Relaxed point defects in Na2HfNbSi2PO12 (Cc)

Each is one defect in a periodic cell, named by the atoms that it adds and removes. Nearby atoms may have rearranged, and its site needn't be the most stable one. Unless it was free, the lattice is the bulk crystal's, which may come from another functional.

O in place of one Si atom (Hf4Na8Nb4O49P4Si7, charge -4), loosely relaxed in r2SCAN:
76
Lattice="0 -8.9553 0 -5.1449 0 7.4268 -10.2855 0 -7.3854" pbc="T T T"
Na -10.359 -2.21 -5.487
O -9.59 -7.898 -5.289
O -8.285 -5.273 -4.802
O -6.509 -3.437 -3.887
Si -10.242 -8.108 -3.835
O -12.106 -2.731 -3.781
P -5.736 -7.994 -3.73
O -11.683 -7.341 -3.662
Si -7.949 -4.153 -3.656
O -9.125 -3.014 -3.671
O -10.575 -0.728 -3.667
O -5.602 -0.545 -3.699
Na -12.888 -0.338 -3.016
O -9.316 -7.546 -2.644
O -6.372 -7.499 -2.473
Nb -10.544 -2.356 -2.343
O -7.91 -4.918 -2.234
O -10.764 -4.028 -1.805
Na -5.315 -2.173 -1.821
Na -11.123 -6.232 -1.593
O -3.035 -8.342 -1.321
Hf -8.013 -6.757 -1.337
O -4.277 -5.827 -1.3
O -11.915 -1.396 -1.23
O -9.081 -1.66 -1.113
O -7.738 -8.613 -0.332
Na -8.585 -4.036 -0.319
O -1.599 -1.288 -0.079
O -12.953 -8.302 0.036
O -9.284 -6.307 -0.016
O -6.585 -6.047 0.03
P -0.697 -5.415 0.035
O -0.363 -3.931 -0.028
P -8.27 -1.013 0.025
Si -2.908 -0.326 0.023
O -14.836 -6.224 0.061
Si -5.121 -5.427 0.058
O -5.181 -3.784 0.077
O -7.034 -1.951 0.12
O -14.247 -1.584 0.066
Si -12.739 -0.968 0.131
O -12.214 -5.697 0.233
O -4.267 -1.209 0.179
O -10.449 -3.481 0.829
O -2.612 -8.304 1.264
Nb -13.195 -6.721 1.295
O -4.328 -5.93 1.345
O -1.48 -5.654 1.305
O -9.043 -0.956 1.321
Nb -5.47 -2.319 1.39
O -11.995 -1.39 1.46
Na -7.824 -7.217 1.701
Na -10.443 -5.577 1.704
O -9.255 -3.759 1.722
O -11.618 -7.474 2.443
Hf -2.871 -6.696 2.449
Hf -10.428 -2.249 2.425
O -6.719 -3.253 2.503
O -3.935 -2.983 2.458
O -5.728 -0.688 2.483
O -4.144 -7.789 3.556
O -9.456 -7.346 3.601
Si -5.502 -8.624 3.747
O -2.989 -4.979 3.673
P -3.155 -3.482 3.7
O -6.767 -7.614 3.827
Si -7.671 -3.495 3.832
O -7.957 -5.109 3.874
O -8.967 -2.566 3.946
O -3.89 -3.042 4.949
Nb -8.106 -6.685 5.028
O -6.74 -3.152 5.081
O -5.275 -0.517 5.105
Hf -5.399 -2.261 6.149
O -6.631 -5.929 6.236
Na -5.165 -8.425 7.376

O in place of one Si atom (Hf4Na8Nb4O49P4Si7, charge -6), loosely relaxed in r2SCAN:
76
Lattice="0 -8.9553 0 -5.1449 0 7.4268 -10.2855 0 -7.3854" pbc="T T T"
Na -10.253 -2.148 -5.517
O -9.564 -7.911 -5.278
O -8.2 -5.305 -4.735
Si -10.217 -8.119 -3.823
O -6.515 -3.417 -3.753
O -12.068 -2.718 -3.755
P -5.767 -7.961 -3.741
O -11.672 -7.372 -3.667
O -9.151 -3.043 -3.69
Si -7.945 -4.151 -3.59
O -10.516 -0.738 -3.623
O -5.729 -0.493 -3.63
Na -12.895 -0.37 -3.007
O -9.337 -7.505 -2.625
O -6.444 -7.303 -2.574
Nb -10.548 -2.408 -2.308
O -8.012 -4.856 -2.126
Na -5.426 -2.121 -1.883
O -10.776 -4.094 -1.83
Na -11.153 -6.292 -1.588
O -2.951 -8.366 -1.331
Hf -8.037 -6.708 -1.3
O -4.288 -5.913 -1.273
O -11.87 -1.372 -1.216
O -9.04 -1.77 -1.104
O -7.762 -8.651 -0.446
Na -8.931 -4.07 -0.071
O -0.397 -3.942 -0.098
O -1.552 -1.295 -0.065
O -12.985 -8.292 -0.017
P -0.691 -5.429 0.043
O -5.19 -3.834 0.047
O -14.231 -1.619 -0.015
P -8.249 -1.048 0
Si -2.874 -0.345 -0.004
O -9.325 -6.367 0.05
O -14.822 -6.21 0.124
O -6.581 -6.135 0.064
Si -5.131 -5.471 0.062
O -6.99 -1.931 0.131
O -4.231 -1.219 0.102
Si -12.74 -0.969 0.142
O -12.248 -5.703 0.183
O -10.86 -3.422 0.843
O -2.621 -8.327 1.268
Nb -13.14 -6.729 1.306
O -1.477 -5.627 1.323
O -9.028 -0.942 1.289
O -4.327 -5.939 1.361
Nb -5.399 -2.347 1.362
O -12.031 -1.201 1.535
Na -7.98 -7.449 1.707
Na -10.399 -5.401 1.77
O -8.783 -3.807 2.177
O -3.75 -3 2.316
Hf -10.447 -2.367 2.317
O -11.549 -7.439 2.37
Hf -2.863 -6.713 2.441
O -5.629 -0.652 2.425
O -6.493 -3.226 2.55
O -4.131 -7.756 3.594
O -9.463 -7.351 3.609
Si -7.898 -3.452 3.572
P -3.116 -3.479 3.637
Si -5.492 -8.616 3.714
O -2.938 -4.977 3.66
O -6.769 -7.623 3.76
O -9.031 -2.368 4.035
O -7.887 -5.094 4.056
O -3.937 -3.015 4.82
O -6.834 -3.05 4.902
Nb -8.086 -6.682 5.012
O -5.279 -0.497 5.081
Hf -5.505 -2.302 6.025
O -6.593 -6.01 6.273
Na -5.1 -8.444 7.303

O in place of one Si atom (Hf4Na8Nb4O49P4Si7, charge +1, atomic moments summing to 0.9 μB), loosely relaxed in r2SCAN:
76
Lattice="0 -8.9553 0 -5.1449 0 7.4268 -10.2855 0 -7.3854" pbc="T T T"
O -8.931 -8.305 -6.086
Na -10.416 -2.147 -5.548
O -8.131 -5.216 -4.903
O -6.691 -3.246 -3.771
P -5.718 -8.073 -3.665
Na -5.148 -5.059 -3.657
O -12.195 -2.646 -3.729
O -5.494 -0.606 -3.716
Si -8.028 -4.122 -3.629
O -9.391 -3.294 -3.628
O -10.383 -0.823 -3.573
Na -12.725 -0.346 -3.392
O -11.752 -7.179 -3.314
O -10.419 -6.846 -3.323
O -6.576 -7.703 -2.47
O -7.804 -5.073 -2.35
Nb -10.531 -2.16 -2.421
O -9.811 -7.396 -2.261
Na -5.036 -2.125 -1.854
Na -12.935 -5.467 -1.758
O -4.215 -5.637 -1.5
Hf -7.916 -6.719 -1.263
O -10.916 -4.009 -1.318
O -11.956 -1.215 -1.344
O -3.015 -8.205 -1.088
O -9.044 -1.709 -1.125
O -8.276 -8.435 -0.158
O -1.48 -1.221 -0.192
Si -5.012 -5.353 -0.095
Na -7.701 -3.867 -0.054
O -6.463 -6.091 -0.046
O -14.476 -5.952 0.013
O -9.153 -5.701 -0.044
Si -10.531 -4.845 -0.013
O -0.588 -3.953 -0.009
O -5.286 -3.746 -0.01
O -14.208 -1.887 0.008
O -6.899 -1.566 0.009
Si -12.794 -1.168 0.022
P -8.335 -0.986 0.033
O -13.233 -8.431 0.095
O -11.739 -6.004 0.109
P -0.522 -5.455 0.052
O -4.132 -1.306 0.15
Si -2.811 -0.365 0.123
O -4.112 -5.907 1.103
O -1.129 -6.032 1.314
O -10.445 -3.983 1.346
Nb -5.443 -2.214 1.338
O -11.94 -1.44 1.317
O -9.011 -1.321 1.34
Nb -12.978 -6.635 1.368
O -2.564 -8.514 1.497
Na -7.735 -6.925 1.897
O -6.884 -3.288 2.177
Hf -2.841 -6.69 2.313
Hf -10.542 -2.281 2.396
O -5.631 -0.639 2.431
O -11.593 -7.507 2.497
O -4.069 -2.953 2.526
O -2.849 -4.946 3.425
O -4.119 -7.636 3.561
Si -7.61 -3.636 3.611
Si -5.366 -8.649 3.744
O -7.735 -5.279 3.735
P -3.18 -3.489 3.667
O -9.11 -3.045 3.682
O -9.51 -7.331 3.796
O -6.737 -7.794 3.958
O -6.745 -3.055 4.817
O -3.902 -3.402 5.002
O -5.001 -0.635 5.005
Nb -7.936 -6.738 5.107
Hf -5.411 -2.346 6.051
O -6.379 -6.09 6.241
Na -5.251 -8.257 6.92

O in place of one Si atom (Hf4Na8Nb4O49P4Si7, charge -1, atomic moments summing to 0.9 μB), loosely relaxed in r2SCAN:
76
Lattice="0 -8.9553 0 -5.1449 0 7.4268 -10.2855 0 -7.3854" pbc="T T T"
Na -10.225 -8.455 -7.319
Na -10.386 -2.262 -5.55
O -9.538 -7.735 -5.225
O -8.263 -5.264 -4.783
O -6.592 -3.414 -3.861
O -12.135 -2.664 -3.904
Si -10.272 -8.016 -3.831
P -5.754 -8.051 -3.687
O -11.733 -7.304 -3.696
O -9.195 -3.012 -3.671
O -10.513 -0.661 -3.747
O -5.638 -0.625 -3.722
Si -8.047 -4.143 -3.644
Na -12.883 -0.393 -3.428
O -9.413 -7.45 -2.555
O -6.509 -7.671 -2.415
Nb -10.571 -2.235 -2.387
O -7.955 -4.912 -2.194
Na -11.888 -5.861 -1.948
O -10.961 -3.839 -1.757
Na -5.048 -2.142 -1.82
O -4.341 -5.71 -1.505
Hf -8.002 -6.773 -1.419
O -11.985 -1.191 -1.449
O -3.018 -8.284 -1.179
O -9.105 -1.585 -1.098
O -8.219 -8.375 -0.053
O -6.6 -6.016 -0.059
Si -5.11 -5.373 -0.085
O -0.376 -3.934 -0.111
Na -7.707 -3.829 -0.141
O -1.564 -1.321 -0.134
O -14.741 -6.208 -0.006
P -0.611 -5.424 0.014
O -5.307 -3.735 -0.049
O -14.24 -1.608 0.003
O -6.942 -1.575 0.029
Si -12.743 -0.999 -0.02
P -8.35 -0.932 0.068
Si -2.838 -0.364 0.096
O -12.88 -8.356 0.219
O -12.111 -5.683 0.235
O -4.205 -1.248 0.175
O -9.282 -5.984 0.316
O -9.875 -4.751 0.34
O -4.247 -5.904 1.141
O -11.851 -1.724 1.119
Nb -13.095 -6.692 1.303
O -1.405 -5.711 1.26
O -2.56 -8.425 1.391
Nb -5.444 -2.257 1.36
O -9.032 -1.286 1.378
O -9.738 -4.207 1.599
Na -7.647 -6.855 1.885
O -6.887 -3.335 2.179
Hf -2.877 -6.673 2.368
O -4.03 -3.052 2.432
Hf -10.549 -2.22 2.449
O -11.59 -7.471 2.527
O -5.686 -0.759 2.539
O -4.227 -7.684 3.463
O -2.924 -4.967 3.618
Si -7.606 -3.623 3.632
P -3.139 -3.472 3.649
Na -10.264 -5.147 3.733
O -9.082 -2.954 3.708
Si -5.477 -8.628 3.771
O -9.497 -7.424 3.786
O -7.82 -5.246 3.756
O -6.832 -7.742 3.859
O -6.706 -3.049 4.815
O -3.852 -3.071 4.918
Nb -7.991 -6.741 5.114
O -5.165 -0.483 5.118
Hf -5.383 -2.271 6.059
O -6.589 -5.943 6.212

O in place of one Si atom (Hf4Na8Nb4O49P4Si7, charge -3, atomic moments summing to 0.8 μB), loosely relaxed in r2SCAN:
76
Lattice="0 -8.9553 0 -5.1449 0 7.4268 -10.2855 0 -7.3854" pbc="T T T"
Na -10.347 -2.178 -5.486
O -9.584 -7.91 -5.249
O -8.506 -5.343 -4.74
O -6.568 -3.579 -4.123
Si -10.259 -8.094 -3.799
O -12.129 -2.697 -3.839
Si -8.014 -4.204 -3.684
O -9.122 -3.003 -3.652
O -5.615 -0.604 -3.676
P -5.783 -8.039 -3.649
O -11.699 -7.33 -3.643
O -10.579 -0.718 -3.644
Na -12.898 -0.35 -3.066
O -9.353 -7.525 -2.593
Nb -10.558 -2.359 -2.356
O -6.385 -7.645 -2.342
O -7.862 -4.903 -2.239
O -10.906 -4.018 -1.853
Na -5.124 -2.051 -1.754
Na -11.171 -6.218 -1.466
O -4.262 -5.772 -1.351
O -3.065 -8.337 -1.324
Hf -8.043 -6.739 -1.317
O -11.92 -1.363 -1.242
O -9.105 -1.681 -1.093
O -7.89 -8.565 -0.217
Na -7.95 -4.064 -0.138
O -0.366 -3.926 -0.091
O -1.624 -1.312 -0.138
Na -0.059 -8.418 0
O -12.928 -8.247 0.042
O -14.809 -6.211 0.037
O -9.224 -6.2 0.048
O -6.553 -5.999 0.003
Si -5.08 -5.392 0.026
P -0.682 -5.407 0.008
P -8.299 -1.025 0.036
Si -2.886 -0.307 0.029
O -5.18 -3.748 0.052
O -6.992 -1.87 0.056
O -14.265 -1.535 0.052
Si -12.757 -0.921 0.095
O -4.255 -1.162 0.242
O -12.101 -5.614 0.491
O -10.447 -3.519 0.684
O -2.503 -8.281 1.237
Nb -13.235 -6.705 1.327
O -4.279 -5.915 1.294
O -1.45 -5.64 1.284
O -9.053 -1.129 1.346
Nb -5.472 -2.291 1.397
O -12.001 -1.364 1.425
O -9.409 -3.773 1.535
Na -7.662 -7.115 1.717
Na -10.32 -5.773 1.908
O -6.854 -3.291 2.338
Hf -2.841 -6.679 2.435
Hf -10.529 -2.211 2.449
O -4.026 -2.989 2.512
O -5.791 -0.723 2.516
O -11.717 -7.511 2.571
O -4.155 -7.803 3.461
O -9.514 -7.374 3.645
Si -5.502 -8.622 3.743
O -2.987 -4.971 3.655
Si -7.676 -3.538 3.75
P -3.153 -3.477 3.71
O -6.775 -7.624 3.829
O -7.96 -5.156 3.778
O -9.039 -2.693 3.871
O -6.696 -3.12 4.936
Nb -8.1 -6.692 5.028
O -3.839 -3.045 4.988
O -5.236 -0.491 5.104
Hf -5.396 -2.253 6.11
O -6.623 -5.938 6.214

O in place of one Si atom (Hf4Na8Nb4O49P4Si7, charge -5, atomic moments summing to 0.8 μB), loosely relaxed in r2SCAN:
76
Lattice="0 -8.9553 0 -5.1449 0 7.4268 -10.2855 0 -7.3854" pbc="T T T"
Na -10.354 -2.256 -5.51
O -9.569 -7.896 -5.236
O -8.272 -5.308 -4.758
O -6.499 -3.478 -3.902
Si -10.254 -8.117 -3.798
P -5.767 -7.979 -3.76
O -12.062 -2.757 -3.786
O -11.704 -7.366 -3.654
O -9.112 -3.016 -3.671
O -10.565 -0.741 -3.655
O -5.704 -0.528 -3.741
Si -7.942 -4.162 -3.629
Na -12.914 -0.41 -3.059
O -9.365 -7.532 -2.588
O -6.455 -7.45 -2.539
Nb -10.515 -2.371 -2.313
O -7.936 -4.864 -2.171
O -10.789 -4.047 -1.835
Na -5.355 -2.089 -1.805
Na -11.149 -6.225 -1.581
O -3.013 -8.394 -1.353
Hf -8.043 -6.717 -1.311
O -4.334 -5.903 -1.307
O -11.919 -1.4 -1.247
O -9.065 -1.569 -1.135
O -7.715 -8.566 -0.296
O -0.392 -3.976 -0.133
O -1.612 -1.347 -0.092
O -9.316 -6.276 0.015
P -0.716 -5.451 0.048
Si -5.127 -5.423 0.044
Na -8.368 -4.068 0.038
O -5.138 -3.782 0.025
O -14.275 -1.635 0.011
P -8.241 -0.983 0.026
Si -2.886 -0.34 -0.003
O -12.963 -8.35 0.084
O -14.862 -6.268 0.104
O -6.625 -5.979 0.062
O -7.015 -1.936 0.087
Si -12.767 -1.034 0.122
O -12.285 -5.676 0.21
O -4.267 -1.17 0.172
O -10.42 -3.308 0.702
O -2.545 -8.296 1.226
Nb -13.191 -6.745 1.3
O -4.326 -5.945 1.324
O -8.993 -0.96 1.337
O -1.468 -5.598 1.355
Nb -5.426 -2.332 1.38
O -12 -1.477 1.438
Na -10.512 -5.362 1.633
Na -7.909 -7.117 1.747
O -8.959 -3.881 2.253
O -11.577 -7.426 2.383
Hf -2.87 -6.71 2.432
O -6.608 -3.288 2.449
O -3.833 -2.989 2.377
Hf -10.364 -2.299 2.43
O -5.71 -0.719 2.489
O -4.148 -7.806 3.519
O -9.474 -7.371 3.615
Si -7.882 -3.489 3.588
Si -5.516 -8.632 3.736
O -2.992 -4.991 3.664
P -3.124 -3.487 3.661
O -6.774 -7.619 3.786
O -7.888 -5.122 4.031
O -8.988 -2.352 4.042
O -6.789 -3.075 4.849
O -3.895 -3.011 4.874
Nb -8.116 -6.706 5.024
O -5.279 -0.49 5.112
Hf -5.505 -2.314 6.024
O -6.669 -6.037 6.314
Na -5.163 -8.497 7.401

O in place of one P atom (Hf4Na8Nb4O49P3Si8, charge +1), loosely relaxed in r2SCAN:
76
Lattice="0 -8.9553 0 -5.1449 0 7.4268 -10.2855 0 -7.3854" pbc="T T T"
Na -10.397 -2.413 -5.586
O -9.479 -7.667 -5.278
O -8.036 -5.178 -4.762
Si -10.149 -7.991 -3.798
O -11.611 -7.332 -3.673
O -6.615 -3.178 -3.741
O -12.016 -2.769 -3.715
O -10.351 -0.666 -3.678
O -9.286 -3.185 -3.559
Na -12.847 -0.479 -3.613
Si -7.933 -4.064 -3.516
O -5.997 -8.398 -3.274
O -5.549 -0.684 -3.348
O -9.087 -7.499 -2.699
Nb -10.504 -2.16 -2.374
O -7.724 -4.931 -2.184
O -6.289 -8.074 -2.042
Na -12.996 -6.382 -1.955
Na -5.07 -2.331 -1.729
O -4.443 -5.721 -1.518
O -11.964 -1.196 -1.425
O -3.108 -8.307 -1.246
Hf -8.081 -6.677 -1.243
O -10.657 -3.671 -1.177
O -9.038 -1.409 -1.247
O -14.705 -6.204 -0.152
O -9.493 -5.837 -0.176
O -1.574 -1.314 -0.192
Si -5.103 -5.412 -0.052
P -0.649 -5.382 -0.082
O -0.276 -3.908 -0.095
O -8.106 -8.373 -0.015
Na -0.174 -8.396 0.04
O -6.607 -6.041 0.048
Si -10.68 -4.763 0.041
O -6.925 -1.653 0.004
O -14.252 -1.405 0.045
Si -12.712 -1.006 0.007
P -8.277 -0.924 0.018
Si -2.865 -0.36 0.022
O -12.628 -8.216 0.145
O -12.151 -5.44 0.057
O -5.266 -3.779 0.101
Na -7.769 -3.945 0.199
O -4.195 -1.273 0.175
O -4.163 -5.981 1.108
O -11.905 -1.594 1.228
O -2.497 -8.431 1.327
Nb -13.337 -6.458 1.315
O -1.226 -5.727 1.279
O -9.057 -1.316 1.257
O -11.914 -7.816 1.375
O -10.279 -4.018 1.424
Nb -5.394 -2.232 1.404
Na -7.687 -7.026 1.914
O -6.863 -3.244 2.239
Hf -2.785 -6.677 2.295
Hf -10.474 -2.286 2.377
O -3.921 -2.934 2.547
O -5.583 -0.667 2.516
O -4.064 -7.642 3.544
O -9.406 -7.227 3.63
O -2.897 -4.995 3.593
Na -10.271 -5.08 3.688
Si -7.59 -3.566 3.675
P -3.099 -3.505 3.733
O -9.06 -2.875 3.727
Si -5.373 -8.56 3.776
O -7.819 -5.171 3.76
O -6.714 -7.685 3.901
O -6.671 -3 4.845
Nb -8.163 -6.794 4.952
O -3.775 -3.168 5.041
O -5.05 -0.483 5.087
Hf -5.362 -2.229 6.043
O -6.64 -5.873 6.205

O in place of one P atom (Hf4Na8Nb4O49P3Si8, charge -1), loosely relaxed in r2SCAN:
76
Lattice="0 -8.9553 0 -5.1449 0 7.4268 -10.2855 0 -7.3854" pbc="T T T"
Na -10.253 -8.398 -7.336
Na -10.1 -2.656 -5.561
O -9.462 -7.69 -5.258
O -8.546 -4.878 -5.132
O -6.67 -3.299 -3.973
Si -10.163 -8.017 -3.836
Si -8.035 -4.151 -3.776
O -11.618 -7.33 -3.692
O -12.033 -2.784 -3.691
O -10.406 -0.693 -3.739
Na -12.83 -0.494 -3.664
O -9.221 -3.103 -3.417
O -5.535 -0.823 -3.269
O -5.922 -8.522 -3.195
O -9.174 -7.637 -2.622
O -7.686 -5.172 -2.569
Nb -10.521 -2.105 -2.347
O -6.262 -8.186 -1.983
Na -13.106 -6.539 -1.877
Na -4.893 -2.452 -1.721
O -4.456 -5.71 -1.528
Hf -8.047 -6.694 -1.353
O -11.946 -1.117 -1.429
O -10.744 -3.663 -1.245
O -9.059 -1.385 -1.168
O -3.051 -8.235 -1.149
O -9.405 -5.751 -0.309
O -14.778 -6.158 -0.221
O -1.513 -1.234 -0.176
Si -5.106 -5.418 -0.056
P -0.657 -5.391 -0.12
Si -10.68 -4.775 -0.059
O -0.399 -3.882 -0.058
O -8.05 -8.353 0.003
O -12.955 -8.15 0.031
O -6.635 -5.978 -0.004
O -12.083 -5.532 -0.037
O -6.907 -1.655 0.027
O -14.178 -1.541 0.038
Si -12.735 -0.805 -0.004
O -5.228 -3.783 0.126
P -8.256 -0.901 0.06
Si -2.827 -0.342 0.072
O -4.141 -1.306 0.152
Na -7.836 -3.964 0.352
O -4.232 -6.046 1.123
O -1.343 -5.783 1.19
O -11.82 -1.333 1.216
O -10.231 -3.961 1.28
O -8.979 -1.282 1.334
O -2.574 -8.496 1.444
Nb -13.12 -6.587 1.364
Nb -5.379 -2.215 1.398
Na -7.669 -7.029 1.92
Hf -2.785 -6.681 2.311
O -6.815 -3.222 2.29
Hf -10.512 -2.29 2.317
O -11.764 -6.845 2.459
O -5.545 -0.627 2.484
O -3.922 -2.925 2.557
O -4.052 -7.628 3.607
Na -10.402 -5.315 3.56
O -2.925 -5.005 3.585
O -9.306 -7.402 3.706
O -7.874 -5.178 3.692
Si -7.612 -3.572 3.691
P -3.107 -3.516 3.747
O -9.083 -2.882 3.68
Si -5.346 -8.566 3.791
O -6.675 -7.68 3.928
O -6.744 -3.001 4.902
Nb -8.125 -6.773 4.99
O -3.819 -3.206 5.038
O -5.034 -0.545 5.057
O -6.704 -5.758 6.135
Hf -5.354 -2.252 6.09

O in place of one P atom (Hf4Na8Nb4O49P3Si8, charge -3), loosely relaxed in r2SCAN:
76
Lattice="0 -8.9553 0 -5.1449 0 7.4268 -10.2855 0 -7.3854" pbc="T T T"
Na -10.049 -2.653 -5.549
O -9.416 -7.746 -5.241
O -8.647 -4.949 -5.117
O -6.719 -3.408 -4.065
Si -10.154 -8.042 -3.829
Na -5.35 -5.356 -3.766
Si -8.069 -4.218 -3.782
O -11.621 -7.362 -3.742
O -12.02 -2.778 -3.694
O -10.382 -0.719 -3.727
Na -12.808 -0.495 -3.677
O -5.651 -0.832 -3.466
O -9.233 -3.134 -3.418
O -6.833 -0.036 -3.241
O -9.295 -7.594 -2.563
O -7.71 -5.202 -2.566
Nb -10.485 -2.133 -2.309
O -6.518 -8.083 -2.166
Na -13.031 -6.543 -1.858
Na -5.055 -2.138 -1.759
O -4.397 -5.657 -1.531
O -11.945 -1.12 -1.455
Hf -7.935 -6.821 -1.402
O -3.002 -8.259 -1.179
O -10.717 -3.674 -1.216
O -9.047 -1.408 -1.128
O -9.332 -5.766 -0.277
O -14.724 -6.151 -0.215
Si -5.08 -5.386 -0.086
P -0.613 -5.387 -0.135
O -0.34 -3.873 -0.058
O -1.465 -1.222 -0.143
O -12.916 -8.16 0.022
O -6.579 -6.005 -0.011
O -12.02 -5.533 0
Si -10.586 -4.792 0.003
O -6.87 -1.556 0.043
O -14.149 -1.542 0.047
Si -12.699 -0.817 -0.012
Si -2.796 -0.328 0.049
Na -15.357 -8.381 0.07
O -8.197 -8.345 0.115
O -5.272 -3.749 0.098
P -8.275 -0.897 0.121
O -4.093 -1.31 0.162
Na -7.861 -4.023 0.429
O -4.186 -5.952 1.121
O -1.3 -5.777 1.183
O -11.782 -1.352 1.184
O -10.173 -3.943 1.313
O -2.574 -8.475 1.425
Nb -13.099 -6.592 1.363
Nb -5.371 -2.204 1.383
O -8.944 -1.384 1.376
Na -7.777 -6.942 1.902
Hf -2.758 -6.662 2.292
O -6.803 -3.141 2.32
O -11.752 -6.783 2.463
O -3.892 -2.982 2.521
Hf -10.541 -2.215 2.455
O -5.443 -0.637 2.509
O -4.023 -7.598 3.606
O -2.868 -5.013 3.618
O -9.252 -7.309 3.65
O -7.767 -5.147 3.67
Si -7.608 -3.545 3.721
P -3.085 -3.52 3.733
Si -5.312 -8.546 3.799
O -9.079 -2.882 3.761
O -6.651 -7.697 3.882
Nb -8.145 -6.782 4.925
O -6.714 -2.947 4.909
O -3.817 -3.198 5.013
O -4.979 -0.508 5.084
O -6.632 -5.749 6.119
Hf -5.325 -2.236 6.099

O in place of one P atom (Hf4Na8Nb4O49P3Si8, charge -2, atomic moments summing to 0.9 μB), loosely relaxed in r2SCAN:
76
Lattice="0 -8.9553 0 -5.1449 0 7.4268 -10.2855 0 -7.3854" pbc="T T T"
Na -10.082 -2.654 -5.559
O -9.449 -7.753 -5.272
O -8.663 -4.947 -5.107
O -6.694 -3.427 -4.096
Si -10.163 -8.031 -3.845
Si -8.072 -4.199 -3.794
O -11.606 -7.321 -3.709
O -12.033 -2.77 -3.685
O -10.415 -0.702 -3.723
Na -12.83 -0.487 -3.662
O -9.203 -3.085 -3.433
O -5.604 -0.867 -3.329
O -6.584 -8.871 -3.207
O -9.196 -7.628 -2.631
O -7.729 -5.176 -2.559
Nb -10.509 -2.123 -2.338
O -6.371 -8.131 -2.096
Na -13.077 -6.518 -1.869
Na -4.806 -2.339 -1.727
O -4.417 -5.651 -1.539
Hf -8.023 -6.737 -1.37
O -11.926 -1.14 -1.406
O -10.74 -3.711 -1.293
O -3.006 -8.228 -1.135
O -9.058 -1.42 -1.133
O -9.394 -5.784 -0.299
O -14.745 -6.153 -0.21
Si -5.086 -5.393 -0.083
P -0.631 -5.381 -0.137
Si -10.636 -4.774 -0.054
O -0.347 -3.871 -0.056
O -1.474 -1.217 -0.145
Na -15.373 -8.381 0.04
O -8.134 -8.346 0.039
O -12.918 -8.148 0.022
O -6.603 -5.993 -0.038
O -12.056 -5.511 0.019
O -14.162 -1.536 0.049
Si -12.718 -0.806 0.01
O -5.255 -3.758 0.119
O -6.896 -1.593 0.053
P -8.277 -0.897 0.098
Si -2.797 -0.319 0.078
O -4.102 -1.298 0.169
Na -7.838 -4.006 0.429
O -4.217 -6.003 1.117
O -1.329 -5.772 1.174
O -10.158 -3.908 1.232
O -11.82 -1.313 1.244
Nb -13.134 -6.594 1.367
Nb -5.37 -2.192 1.393
O -8.981 -1.298 1.371
O -2.563 -8.49 1.465
Na -7.679 -7.023 1.926
Hf -2.766 -6.661 2.297
O -6.796 -3.152 2.325
Hf -10.53 -2.277 2.373
O -11.806 -6.808 2.496
O -3.902 -2.951 2.536
O -5.473 -0.616 2.499
O -4.025 -7.596 3.62
Na -10.437 -5.361 3.602
O -2.889 -5.003 3.602
O -9.255 -7.353 3.677
O -7.811 -5.156 3.658
Si -7.609 -3.557 3.71
P -3.101 -3.514 3.739
O -9.088 -2.887 3.697
Si -5.312 -8.546 3.806
O -6.648 -7.693 3.914
Nb -8.143 -6.787 4.944
O -6.768 -2.953 4.932
O -3.832 -3.206 5.022
O -4.978 -0.529 5.073
O -6.643 -5.731 6.106
Hf -5.344 -2.241 6.101

Na in place of one O atom (Hf4Na9Nb4O47P4Si8, charge +1), loosely relaxed in r2SCAN:
76
Lattice="0 -8.9553 0 -5.1449 0 7.4268 -10.2855 0 -7.3854" pbc="T T T"
Na -10.607 -2.439 -5.555
O -9.45 -7.758 -5.247
O -8.207 -5.147 -4.961
O -6.793 -3.143 -3.889
Si -10.189 -8.07 -3.785
O -5.516 -0.565 -3.776
O -11.651 -7.424 -3.705
Si -8.045 -4.122 -3.656
O -12.117 -2.788 -3.699
O -10.368 -0.751 -3.709
P -5.652 -8.024 -3.643
Na -5.177 -5.021 -3.537
O -9.429 -3.284 -3.539
O -9.226 -7.544 -2.634
O -6.398 -7.648 -2.392
O -7.703 -5.003 -2.358
Nb -10.567 -2.201 -2.35
Na -12.863 -6.731 -1.911
Na -5.189 -2.041 -1.847
O -12 -1.116 -1.5
Hf -7.971 -6.748 -1.353
O -4.227 -5.706 -1.432
O -2.965 -8.282 -1.191
O -10.901 -3.733 -1.173
O -9.092 -1.519 -1.211
O -9.373 -5.784 -0.224
O -8.142 -8.415 -0.062
O -0.176 -3.967 -0.059
Na -13.246 -3.683 -0.05
O -1.587 -1.372 -0.098
Si -12.79 -0.829 -0.081
Na -0.101 -8.452 0.028
O -13.048 -8.158 0.003
O -6.557 -6.025 -0.022
Si -5.058 -5.408 -0.037
Si -10.645 -4.847 0.024
Na -7.74 -3.964 0.036
O -6.925 -1.667 -0.034
O -14.224 -1.58 -0.01
P -8.297 -0.962 0.02
O -12.071 -5.684 0.092
P -0.357 -5.514 0.095
O -5.233 -3.77 0.068
Si -2.863 -0.378 0.069
O -4.221 -1.257 0.168
O -11.885 -1.41 1.107
O -4.211 -5.979 1.188
O -1.291 -5.748 1.297
O -9.023 -1.364 1.279
O -2.528 -8.477 1.393
O -10.409 -4.011 1.378
Nb -5.427 -2.266 1.383
Nb -13.088 -6.779 1.467
Na -7.721 -6.936 1.899
O -6.91 -3.273 2.205
Hf -2.806 -6.699 2.334
Hf -10.569 -2.236 2.353
O -11.647 -7.465 2.54
O -5.599 -0.715 2.527
O -4.016 -3.031 2.592
O -4.092 -7.697 3.59
Si -7.666 -3.586 3.634
Na -2.595 -0.548 3.636
O -9.465 -7.288 3.692
O -2.921 -5.061 3.674
O -9.161 -2.972 3.688
Si -5.408 -8.609 3.783
O -7.794 -5.215 3.779
P -3.165 -3.574 3.772
O -6.745 -7.698 3.873
O -6.772 -3.005 4.827
O -3.837 -3.253 5.097
O -5.151 -0.523 5.121
Nb -7.865 -6.682 5.151
Hf -5.467 -2.27 6.048
O -6.392 -6.007 6.239
